Relaxed point defects in Mg7Al22O40 (Cm)

Each is one defect in a periodic cell, named by the atoms that it adds and removes. Nearby atoms may have rearranged, and its site needn't be the most stable one. Unless it was free, the lattice is the bulk crystal's, which may come from another functional.

Mg in place of one O atom (Al66Mg22O119, charge +2), loosely relaxed in r2SCAN:
207
Lattice="9.8203 0 0.0034 4.9101 8.517 0.0017 -3.3578 0 23.1524" pbc="T T T"
O 1.828 0 0.772
O 4.058 1.277 0.789
O 8.968 1.563 0.791
O 6.739 2.839 0.774
O 8.968 4.116 0.791
O 4.058 4.402 0.789
O 11.649 5.677 0.775
O 4.058 6.955 0.79
O 8.968 7.24 0.79
O 6.587 0 0.922
O 1.676 2.839 0.922
O 6.586 5.679 0.923
Al 4.942 0 1.841
Al 2.494 1.413 1.835
Al 7.404 1.427 1.836
Al 9.852 2.839 1.845
Al 2.494 4.265 1.834
Al 7.404 4.252 1.836
Al 4.942 5.678 1.843
Al 7.404 7.105 1.837
Al 12.314 7.09 1.837
O 3.303 0 2.848
O 8.212 2.84 2.849
O 3.302 5.677 2.847
O 8.038 0 3.014
O 5.852 1.264 3.011
O 0.942 1.575 3.012
O 3.129 2.84 3.013
O 10.763 4.103 3.016
O 5.852 4.414 3.014
O 8.039 5.678 3.015
O 5.853 6.942 3.015
O 10.762 7.253 3.012
Mg 0.034 0 3.567
Mg 4.945 2.838 3.569
Mg 9.855 5.679 3.571
Al 6.576 0 4.147
Al 1.669 2.839 4.149
Al 6.579 5.678 4.151
Mg 3.298 0 4.737
Mg 8.202 2.845 4.736
Mg 3.292 5.672 4.735
O 5.112 0 5.471
O 7.301 1.27 5.477
O 2.391 1.57 5.479
O 10.014 2.836 5.478
O 2.386 4.102 5.481
O 7.297 4.415 5.483
O 5.104 5.68 5.477
O 7.301 6.946 5.481
O 12.211 7.247 5.479
O 0.032 0 5.607
O 4.942 2.836 5.601
O 9.852 5.681 5.603
Al 8.19 0 6.491
Al 0.849 1.433 6.495
Al 5.75 1.409 6.5
Al 3.289 2.834 6.51
Al 10.658 4.247 6.503
Al 5.748 4.269 6.501
Al 8.199 5.682 6.512
Al 5.759 7.084 6.497
Al 10.66 7.108 6.501
O 6.572 0 7.61
O 9.062 1.328 7.637
O 4.15 1.5 7.627
O 1.648 2.831 7.62
O 4.146 4.163 7.617
O 9.056 4.354 7.618
O 6.559 5.685 7.622
O 9.06 7.016 7.629
O 4.151 7.189 7.635
O 1.567 0 7.67
O 6.483 2.84 7.658
O 11.393 5.677 7.66
Al 3.324 0 8.287
Al 8.222 2.856 8.267
Al 3.312 5.661 8.265
Al 0.011 0 8.838
Al 5.006 2.844 8.917
Al 9.916 5.674 8.919
Al 6.479 0 9.43
Al 1.587 2.86 9.444
Al 6.498 5.657 9.446
O 8.249 0 9.95
O 0.688 1.355 9.931
O 5.55 1.413 9.892
O 5.556 4.255 9.895
O 10.467 4.263 9.897
O 10.46 7.105 9.893
O 5.598 7.162 9.932
O 3.345 2.824 9.951
O 8.29 2.848 9.988
O 3.38 5.669 9.987
O 8.256 5.693 9.953
O 3.298 0 10.054
Al 4.141 1.442 11.134
Al 8.858 1.492 11.072
Al 4.06 4.253 11.12
Al 8.971 4.265 11.121
Al 3.948 7.025 11.071
Al 9.051 7.074 11.137
Mg 1.544 0 11.157
O 4.799 0 12.205
O 2.512 1.362 12.205
O 7.462 1.415 12.224
O -0.116 2.831 12.17
O 4.729 2.835 12.162
O 7.449 4.236 12.211
O 2.538 4.282 12.21
O 4.793 5.687 12.173
O 9.642 5.683 12.164
O 2.553 7.103 12.222
O 7.423 7.155 12.207
Al 6.569 0.001 12.799
Al 1.646 2.868 12.778
Al 6.557 5.649 12.78
Al 7.988 2.846 13.32
Al 3.079 5.672 13.318
Al 3.181 0 13.397
Al -0.161 0 13.845
Al 4.754 2.853 13.933
Al 9.665 5.665 13.935
O 1.632 0 14.507
O 3.891 1.358 14.494
O -1.039 1.483 14.473
O 1.631 2.836 14.534
O 6.507 2.841 14.511
O 8.788 4.188 14.491
O 3.877 4.33 14.49
O 1.597 5.676 14.51
O 6.541 5.681 14.536
O 3.872 7.035 14.475
O 8.801 7.16 14.496
O 6.526 0 14.552
Mg -0.079 2.83 15.646
Mg 4.831 5.687 15.648
Mg 4.838 0 15.685
Al 2.354 1.445 15.697
Al 7.276 1.394 15.693
Al 2.364 4.238 15.692
Al 7.274 4.28 15.693
Al 2.366 7.124 15.692
Al 7.264 7.073 15.698
O -1.853 0 16.714
O 3.107 0 16.699
O 3.06 2.839 16.709
O 8.019 2.838 16.699
O 0.888 4.14 16.749
O 3.109 5.68 16.697
O 7.97 5.678 16.711
O 5.804 1.306 16.765
O 0.887 1.539 16.757
O 5.798 4.377 16.75
O 5.797 6.978 16.759
O 10.713 7.212 16.766
Mg -0.036 0 17.438
Mg 4.877 2.843 17.448
Mg 9.786 5.675 17.45
Al 1.539 2.841 17.947
Al 6.449 5.677 17.948
Al 6.458 0 17.956
Al 3.135 0 18.531
Al 8.047 2.838 18.529
Al 3.137 5.679 18.527
O 4.874 0 19.108
O 7.195 1.366 19.09
O 2.282 1.476 19.084
O -0.035 2.841 19.104
O 2.282 4.205 19.081
O 7.191 4.313 19.083
O 4.875 5.676 19.106
O 7.193 7.042 19.086
O 2.284 7.152 19.088
O 0.031 0 19.34
O 4.941 2.839 19.345
O 9.851 5.678 19.347
Mg -1.68 0 20.325
Al 0.741 1.391 20.341
Al 5.652 1.449 20.346
Mg 3.228 2.84 20.325
Al 5.651 4.229 20.345
Al 0.741 4.288 20.343
Mg 8.138 5.677 20.326
Al 5.651 7.127 20.343
Al 10.562 7.069 20.347
O 6.391 0 21.217
O 1.481 2.84 21.214
O 6.391 5.678 21.215
O 1.458 0 21.449
O -0.71 1.304 21.518
O 4.198 1.535 21.52
O 6.368 2.839 21.454
O 4.198 4.143 21.52
O 9.108 4.374 21.521
O 1.458 5.678 21.452
O 9.108 6.982 21.521
O 4.2 7.213 21.519
Mg 3.26 0 22.114
Mg 8.17 2.839 22.116
Mg 3.26 5.679 22.114
Al -0.04 0 22.649
Al 4.869 2.839 22.652
Al 9.779 5.678 22.653
Mg -3.339 0 23.148
Mg 1.571 2.839 23.148
Mg 6.481 5.678 23.15

Mg in place of one O atom (Al66Mg22O119, charge +4), loosely relaxed in r2SCAN:
207
Lattice="9.8203 0 0.0034 4.9101 8.517 0.0017 -3.3578 0 23.1524" pbc="T T T"
Mg 0.013 0 0.016
Mg 4.917 2.835 0.009
Mg 9.827 5.682 0.01
O 1.818 0 0.785
O 4.05 1.277 0.8
O 8.956 1.567 0.78
O 6.728 2.842 0.766
O 8.956 4.117 0.782
O 4.045 4.4 0.78
O 11.638 5.675 0.767
O 4.046 6.951 0.779
O 8.96 7.24 0.802
O 6.581 0 0.926
O 1.664 2.839 0.928
O 6.575 5.679 0.93
Al 2.484 1.413 1.846
Al 7.397 1.426 1.834
Al 9.841 2.84 1.844
Al 2.482 4.264 1.835
Al 7.392 4.254 1.837
Al 4.931 5.677 1.842
Al 7.394 7.104 1.848
Al 12.307 7.091 1.836
Al 4.937 0 1.851
O 8.202 2.841 2.836
O 3.292 5.676 2.834
O 3.296 0 2.851
O 8.038 0 3.011
O 5.851 1.264 3.011
O 0.929 1.576 3.017
O 3.117 2.84 3.016
O 10.751 4.103 3.017
O 5.841 4.415 3.016
O 8.027 5.677 3.017
O 5.84 6.942 3.019
O 10.761 7.253 3.012
Mg 0.029 0 3.572
Mg 4.936 2.836 3.551
Mg 9.846 5.682 3.553
Al 6.578 0 4.134
Al 1.658 2.838 4.141
Al 6.568 5.679 4.143
Mg 3.295 0 4.729
Mg 8.196 2.851 4.714
Mg 3.285 5.666 4.712
O 5.111 0 5.465
O 7.307 1.274 5.474
O 2.382 1.561 5.488
O 10 2.834 5.485
O 2.381 4.1 5.481
O 7.291 4.417 5.483
O 5.09 5.682 5.484
O 7.292 6.956 5.49
O 12.217 7.243 5.475
O 0.031 0 5.626
O 4.933 2.831 5.58
O 9.843 5.686 5.582
Al 8.184 0 6.476
Al 0.843 1.438 6.493
Al 5.749 1.412 6.47
Al 3.286 2.826 6.489
Al 5.738 4.263 6.474
Al 10.648 4.254 6.476
Al 8.196 5.691 6.491
Al 5.754 7.079 6.495
Al 10.659 7.105 6.471
O 6.579 0 7.6
O 4.159 1.501 7.62
O 1.638 2.822 7.634
O 6.472 2.845 7.629
O 4.148 4.141 7.598
O 9.058 4.376 7.6
O 6.548 5.695 7.636
O 11.382 5.673 7.63
O 9.069 7.016 7.622
O 1.558 0 7.711
O 9.053 1.331 7.656
O 4.143 7.187 7.655
Al 3.338 0 8.243
Al 8.206 2.888 8.182
Al 3.296 5.629 8.181
Al -0.009 0 8.821
Al 5.008 2.841 8.885
Al 9.918 5.676 8.887
Al 6.47 0 9.396
Al 1.584 2.87 9.445
Al 6.494 5.647 9.447
O 5.588 1.428 9.884
O 8.226 2.953 9.908
O 5.541 4.252 9.892
O 10.451 4.266 9.894
O 3.316 5.565 9.907
O 10.498 7.091 9.886
O 3.361 0 10.019
O 8.256 0 9.989
O 0.624 1.346 9.996
O 3.343 2.787 9.96
O 8.254 5.73 9.961
O 5.534 7.171 9.998
Al 8.748 1.642 10.918
Al 3.838 6.875 10.916
Mg 1.698 0 11.013
Al 4.188 1.437 11.12
Al 4.063 4.201 11.108
Al 8.973 4.316 11.11
Al 9.098 7.08 11.121
O -0.119 2.812 12.126
O 4.791 5.706 12.128
O 4.834 0 12.197
O 2.497 1.341 12.191
O 7.557 1.394 12.205
O 4.753 2.82 12.156
O 7.472 4.234 12.216
O 2.561 4.283 12.215
O 9.663 5.698 12.158
O 2.648 7.124 12.204
O 7.407 7.176 12.193
Al 6.639 0 12.796
Al 1.65 2.865 12.767
Al 6.56 5.653 12.769
Al 8.057 2.83 13.321
Al 3.148 5.688 13.32
Al 3.171 0 13.39
Al 4.781 2.842 13.92
Al 9.691 5.674 13.922
O 1.662 0 14.534
O 6.541 0 14.543
O 3.914 1.357 14.486
O -1.011 1.508 14.507
O 1.645 2.848 14.524
O 6.53 2.835 14.501
O 8.808 4.21 14.487
O 3.898 4.307 14.486
O 1.62 5.682 14.499
O 6.556 5.669 14.526
O 3.9 7.01 14.51
O 8.824 7.161 14.488
Al -0.135 0.001 15.118
Mg -0.079 2.88 15.633
Mg 4.831 5.637 15.635
Mg 4.867 0 15.672
Al 2.392 1.436 15.666
Al 7.285 1.427 15.666
Al 2.369 4.223 15.68
Al 7.28 4.294 15.682
Al 2.375 7.091 15.665
Al 7.302 7.081 15.668
O -1.612 0 16.506
O 0.802 1.393 16.582
O 5.713 7.122 16.585
O 3.137 0 16.698
O 3.029 2.803 16.721
O 8.017 2.864 16.696
O 3.106 5.653 16.695
O 7.94 5.714 16.722
O 5.863 1.283 16.775
O 0.889 4.119 16.755
O 5.799 4.398 16.757
O 10.774 7.234 16.777
Mg 4.883 2.833 17.442
Mg 9.793 5.685 17.444
Mg -0.001 0 17.66
Al 6.387 0 18.024
Al 1.54 2.862 17.972
Al 6.45 5.656 17.973
Al 3.129 0 18.526
Al 8.041 2.838 18.528
Al 3.131 5.679 18.526
O 2.236 1.465 19.04
O 7.147 7.052 19.042
O 4.852 0 19.114
O 7.209 1.343 19.071
O -0.037 2.814 19.067
O 2.277 4.207 19.083
O 7.187 4.31 19.085
O 4.873 5.704 19.069
O 2.299 7.175 19.069
O 4.94 2.832 19.335
O 9.85 5.686 19.336
O 0.014 0 19.461
Mg 3.224 2.842 20.326
Mg 8.134 5.675 20.327
Mg -1.699 0 20.389
Al 0.73 1.393 20.408
Al 5.635 1.457 20.374
Al 5.65 4.217 20.358
Al 0.74 4.301 20.357
Al 5.64 7.124 20.41
Al 10.545 7.061 20.376
O 6.367 0 21.223
O 1.478 2.847 21.211
O 6.389 5.671 21.213
O 6.363 2.834 21.446
O 1.453 5.683 21.444
O 1.462 0 21.484
O 4.179 1.541 21.512
O 4.193 4.147 21.504
O 9.104 4.37 21.506
O 9.089 6.977 21.514
O -0.721 1.313 21.558
O 4.188 7.204 21.559
Mg 3.265 0 22.139
Mg 8.157 2.852 22.14
Mg 3.247 5.666 22.138
Al -0.05 0 22.692
Al 4.853 2.844 22.662
Al 9.763 5.674 22.664

Mg in place of one O atom (Al66Mg22O119, charge +3, atomic moments summing to 0.3 μB), loosely relaxed in r2SCAN:
207
Lattice="9.8203 0 0.0034 4.9101 8.517 0.0017 -3.3578 0 23.1524" pbc="T T T"
Mg 0.017 0 0.016
Mg 4.919 2.835 0.01
Mg 9.83 5.682 0.012
O 1.822 0 0.782
O 4.052 1.276 0.799
O 8.958 1.566 0.779
O 6.732 2.84 0.763
O 8.958 4.115 0.78
O 4.048 4.402 0.778
O 11.642 5.676 0.765
O 4.049 6.951 0.778
O 8.962 7.241 0.8
O 6.582 0 0.925
O 1.667 2.84 0.923
O 6.578 5.678 0.925
Al 2.486 1.415 1.848
Al 7.398 1.426 1.839
Al 9.844 2.841 1.846
Al 2.485 4.265 1.838
Al 7.395 4.253 1.839
Al 4.935 5.676 1.844
Al 7.397 7.103 1.85
Al 12.308 7.091 1.84
Al 4.938 0 1.854
O 8.205 2.84 2.839
O 3.295 5.677 2.837
O 3.296 0 2.853
O 8.036 0 3.007
O 5.849 1.266 3.006
O 0.933 1.578 3.009
O 3.121 2.842 3.009
O 10.753 4.106 3.009
O 5.843 4.411 3.007
O 8.031 5.675 3.011
O 5.843 6.939 3.011
O 10.759 7.252 3.008
Mg 0.03 0 3.569
Mg 4.937 2.836 3.57
Mg 9.847 5.681 3.571
Al 6.573 0 4.143
Al 1.66 2.843 4.147
Al 6.571 5.674 4.149
Mg 3.29 0 4.74
Mg 8.198 2.845 4.727
Mg 3.287 5.672 4.725
O 5.106 0 5.459
O 7.297 1.27 5.464
O 2.384 1.572 5.47
O 10.008 2.839 5.469
O 2.382 4.104 5.472
O 7.292 4.412 5.473
O 5.098 5.677 5.468
O 7.294 6.945 5.472
O 12.207 7.247 5.466
O 0.029 0 5.598
O 4.935 2.835 5.591
O 9.845 5.682 5.593
Al 8.185 0 6.476
Al 0.844 1.435 6.483
Al 5.744 1.408 6.485
Al 3.284 2.834 6.499
Al 5.743 4.266 6.488
Al 10.653 4.251 6.49
Al 8.194 5.682 6.501
Al 5.754 7.082 6.485
Al 10.654 7.109 6.486
O 6.562 0 7.587
O 9.056 1.331 7.62
O 4.145 1.5 7.619
O 1.645 2.836 7.607
O 6.478 2.839 7.644
O 4.144 4.159 7.607
O 9.054 4.358 7.608
O 6.556 5.68 7.609
O 11.388 5.678 7.645
O 9.056 7.017 7.621
O 4.146 7.186 7.619
O 1.565 0 7.659
Al 8.216 2.861 8.238
Al 3.306 5.656 8.237
Al 3.32 0 8.271
Al 0.006 0 8.809
Al 5.004 2.843 8.9
Al 9.914 5.674 8.901
Al 6.462 0 9.396
Al 1.589 2.87 9.425
Al 6.499 5.647 9.427
O 8.228 0 9.9
O 0.683 1.364 9.9
O 5.553 1.415 9.88
O 3.342 2.818 9.948
O 5.553 4.251 9.889
O 10.464 4.266 9.89
O 8.252 5.699 9.95
O 10.463 7.103 9.882
O 5.593 7.154 9.901
O 3.305 0 10.045
O 8.278 2.867 9.964
O 3.368 5.65 9.962
Al 8.842 1.505 11.003
Al 3.931 7.012 11.001
Mg 1.563 0 11.098
Al 4.15 1.438 11.117
Al 4.058 4.245 11.101
Al 8.969 4.273 11.103
Al 9.061 7.079 11.119
O 4.736 2.829 12.148
O 9.648 5.689 12.149
O 4.813 0 12.205
O 2.5 1.347 12.205
O 7.506 1.41 12.214
O -0.114 2.819 12.156
O 7.461 4.237 12.22
O 2.551 4.281 12.219
O 4.795 5.699 12.159
O 2.597 7.108 12.213
O 7.411 7.17 12.206
Al 6.619 0 12.79
Al 1.644 2.861 12.768
Al 6.555 5.656 12.77
Al 8.036 2.829 13.3
Al 3.126 5.688 13.298
Al 3.174 0 13.379
Al 4.771 2.846 13.905
Al 9.682 5.672 13.907
O 6.537 0 14.548
O 3.911 1.357 14.494
O -1.023 1.517 14.513
O 1.644 2.842 14.533
O 6.519 2.841 14.509
O 8.8 4.212 14.493
O 3.89 4.306 14.492
O 1.61 5.677 14.508
O 6.554 5.675 14.535
O 3.888 7.001 14.516
O 8.821 7.16 14.496
O 1.659 0 14.557
Al -0.156 0.001 15.034
Mg -0.081 2.884 15.631
Mg 4.829 5.634 15.633
Mg 4.865 0 15.67
Al 2.393 1.441 15.669
Al 7.276 1.43 15.66
Al 2.368 4.223 15.674
Al 7.279 4.294 15.676
Al 2.366 7.088 15.658
Al 7.303 7.076 15.671
O -1.618 0.001 16.505
O 0.817 1.422 16.616
O 5.729 7.093 16.621
O 3.139 0 16.708
O 3.034 2.808 16.727
O 8.016 2.864 16.701
O 3.106 5.654 16.7
O 7.945 5.709 16.728
O 5.862 1.282 16.781
O 0.891 4.121 16.759
O 5.802 4.396 16.76
O 10.772 7.235 16.783
Mg 4.884 2.834 17.436
Mg 9.795 5.683 17.438
Mg -0.001 0 17.639
Al 6.401 0.001 18.014
Al 1.538 2.85 17.96
Al 6.448 5.668 17.961
Al 3.134 0 18.529
Al 8.043 2.842 18.525
Al 3.133 5.676 18.524
O 4.861 0 19.117
O 7.213 1.345 19.073
O 2.245 1.465 19.051
O -0.035 2.818 19.076
O 2.279 4.204 19.084
O 7.188 4.314 19.086
O 4.875 5.7 19.078
O 7.156 7.052 19.053
O 2.303 7.173 19.071
O 4.944 2.831 19.332
O 9.855 5.686 19.334
O 0.02 0 19.449
Mg 3.227 2.842 20.322
Mg 8.137 5.676 20.323
Mg -1.692 0 20.381
Al 0.735 1.394 20.4
Al 5.641 1.455 20.368
Al 5.654 4.22 20.352
Al 0.744 4.298 20.35
Al 5.645 7.124 20.402
Al 10.551 7.063 20.37
O 6.375 0.001 21.223
O 1.482 2.845 21.213
O 6.393 5.672 21.215
O 6.366 2.834 21.443
O 1.456 5.683 21.442
O 1.464 0 21.482
O 4.185 1.539 21.51
O 4.198 4.145 21.502
O 9.108 4.372 21.503
O 9.095 6.978 21.512
O -0.717 1.312 21.553
O 4.193 7.205 21.555
Mg 3.267 0 22.136
Mg 8.161 2.852 22.134
Mg 3.251 5.666 22.133
Al -0.047 0 22.69
Al 4.857 2.843 22.661
Al 9.767 5.674 22.663

Al in place of one O atom (Al67Mg21O119, charge +1, atomic moments summing to 1 μB), loosely relaxed in r2SCAN:
207
Lattice="9.8203 0 0.0034 4.9101 8.517 0.0017 -3.3578 0 23.1524" pbc="T T T"
Mg 0.019 0 0.002
Mg 4.929 2.838 0.003
Mg 9.839 5.678 0.004
O 1.83 0 0.761
O 4.055 1.274 0.779
O 8.966 1.564 0.782
O 6.741 2.839 0.761
O 8.966 4.114 0.781
O 4.056 4.403 0.78
O 11.651 5.678 0.763
O 4.056 6.953 0.78
O 8.965 7.242 0.781
O 6.584 0 0.908
O 1.674 2.839 0.907
O 6.584 5.678 0.909
Al 4.941 0 1.839
Al 2.491 1.414 1.832
Al 7.4 1.425 1.832
Al 9.851 2.84 1.841
Al 2.491 4.264 1.831
Al 7.401 4.253 1.832
Al 4.941 5.678 1.84
Al 7.401 7.103 1.834
Al 12.31 7.092 1.834
O 3.299 0 2.838
O 8.209 2.839 2.838
O 3.299 5.678 2.836
O 8.034 0 2.993
O 5.848 1.267 2.989
O 0.939 1.576 2.99
O 3.126 2.841 2.992
O 10.759 4.106 2.993
O 5.848 4.412 2.992
O 8.036 5.677 2.994
O 5.849 6.943 2.993
O 10.758 7.251 2.991
Mg 0.029 0.001 3.562
Mg 4.939 2.839 3.573
Mg 9.85 5.68 3.575
Al 6.568 0.001 4.141
Al 1.664 2.843 4.144
Al 6.574 5.676 4.146
Mg 3.284 0.001 4.737
Mg 8.196 2.844 4.737
Mg 3.286 5.676 4.735
O 5.1 0.001 5.437
O 7.287 1.269 5.45
O 2.381 1.579 5.449
O 10.012 2.843 5.448
O 5.102 5.677 5.447
O 2.378 4.105 5.456
O 7.288 4.415 5.458
O 7.292 6.94 5.452
O 12.197 7.251 5.451
O 0.018 0.001 5.574
O 4.93 2.837 5.585
O 9.84 5.683 5.587
Al 8.179 0.001 6.476
Al 0.839 1.434 6.475
Al 5.733 1.407 6.488
Al 3.278 2.839 6.503
Al 5.741 4.268 6.493
Al 10.651 4.252 6.493
Al 8.188 5.681 6.506
Al 5.749 7.085 6.478
Al 10.644 7.113 6.49
O 1.549 0.002 7.625
O 6.542 0.001 7.569
O 9.065 1.332 7.611
O 4.129 1.501 7.619
O 1.642 2.845 7.592
O 6.466 2.831 7.65
O 4.141 4.164 7.609
O 9.054 4.356 7.61
O 6.551 5.676 7.596
O 9.041 7.018 7.621
O 4.155 7.189 7.609
O 11.379 5.687 7.652
Al 3.285 0 8.292
Al 8.214 2.85 8.264
Al 3.306 5.672 8.262
Al 0.004 0.002 8.809
Al 4.994 2.849 8.907
Al 9.906 5.669 8.91
Al 6.443 0 9.386
Al 1.605 2.883 9.417
Al 6.516 5.634 9.423
O 8.192 0 9.832
O 0.794 1.329 9.896
O 5.505 1.398 9.883
O 5.557 4.249 9.902
O 10.47 4.267 9.903
O 10.417 7.12 9.887
O 5.699 7.19 9.906
O 3.345 2.839 9.96
O 8.326 2.809 9.992
O 3.415 5.709 9.991
O 8.259 5.678 9.963
O 3.194 0.001 10.097
Al 4.121 1.442 11.121
Al 8.866 1.411 11.065
Al 8.959 4.245 11.114
Al 4.047 4.273 11.111
Al 3.961 7.108 11.065
Al 9.034 7.072 11.126
Al 6.337 8.516 11.19
O 4.771 0 12.216
O 2.427 1.299 12.17
O 7.474 1.402 12.237
O -0.132 2.821 12.182
O 4.689 2.821 12.17
O 7.441 4.242 12.233
O 2.528 4.278 12.229
O 4.774 5.693 12.184
O 9.609 5.694 12.173
O 2.571 7.119 12.239
O 7.348 7.216 12.169
Al 6.565 0.001 12.804
Al 1.617 2.861 12.781
Al 6.525 5.661 12.783
Al 8.007 2.831 13.318
Al 3.097 5.683 13.318
Al 8.089 8.515 13.422
Al 4.765 2.855 13.934
Al 9.675 5.656 13.936
Al 4.821 8.502 13.938
O 3.907 1.361 14.498
O -1.04 1.48 14.522
O 1.648 2.825 14.545
O 6.516 2.841 14.523
O 8.803 4.183 14.508
O 3.891 4.326 14.507
O 1.604 5.667 14.522
O 6.558 5.686 14.549
O 3.863 7.022 14.532
O 8.816 7.151 14.5
O 1.72 0 14.633
O 11.436 8.514 14.566
Al 2.381 1.437 15.725
Al 7.286 1.391 15.699
Mg -0.067 2.824 15.657
Al 2.375 4.231 15.691
Al 7.286 4.279 15.692
Mg 4.843 5.683 15.662
Al 2.374 7.117 15.701
Al 7.292 7.075 15.727
Mg 9.764 8.514 15.693
O 3.074 2.839 16.729
O 8.027 2.841 16.717
O 3.115 5.668 16.718
O 7.984 5.672 16.73
O 3.063 8.513 16.738
O 5.815 1.303 16.779
O 0.904 1.537 16.783
O 0.901 4.134 16.762
O 5.813 4.376 16.764
O 5.814 6.973 16.784
O 10.724 7.208 16.781
O 8.062 8.514 16.75
Mg 4.885 8.514 17.447
Mg 4.891 2.842 17.45
Mg 9.801 5.668 17.452
Al 1.553 2.841 17.956
Al 6.464 5.671 17.958
Al 11.381 8.515 17.963
Al 8.056 2.837 18.536
Al 3.146 5.674 18.536
Al 8.063 8.515 18.561
O 7.204 1.365 19.102
O 2.293 1.474 19.103
O -0.026 2.84 19.115
O 2.29 4.202 19.096
O 7.201 4.31 19.097
O 4.885 5.672 19.117
O 7.203 7.038 19.104
O 2.294 7.148 19.101
O 9.803 8.515 19.13
O 4.949 2.836 19.348
O 4.95 8.515 19.347
O 9.859 5.676 19.35
Al 0.749 1.39 20.346
Al 5.661 1.446 20.35
Mg 3.236 2.838 20.331
Al 5.658 4.228 20.349
Al 0.748 4.285 20.347
Mg 8.146 5.675 20.333
Al 5.66 7.123 20.348
Mg 3.238 8.515 20.33
Al 10.571 7.068 20.351
O 1.488 2.839 21.221
O 6.399 5.675 21.223
O 11.313 8.515 21.227
O -0.704 1.303 21.515
O 4.205 1.533 21.517
O 6.373 2.838 21.453
O 4.204 4.142 21.516
O 9.114 4.372 21.519
O 1.462 5.676 21.452
O 9.115 6.981 21.518
O 4.206 7.21 21.517
O 6.373 8.515 21.452
Mg 8.175 2.837 22.112
Mg 3.265 5.677 22.111
Mg 8.175 8.516 22.113
Al 4.872 2.838 22.653
Al 9.782 5.677 22.655
Al 4.872 8.516 22.653
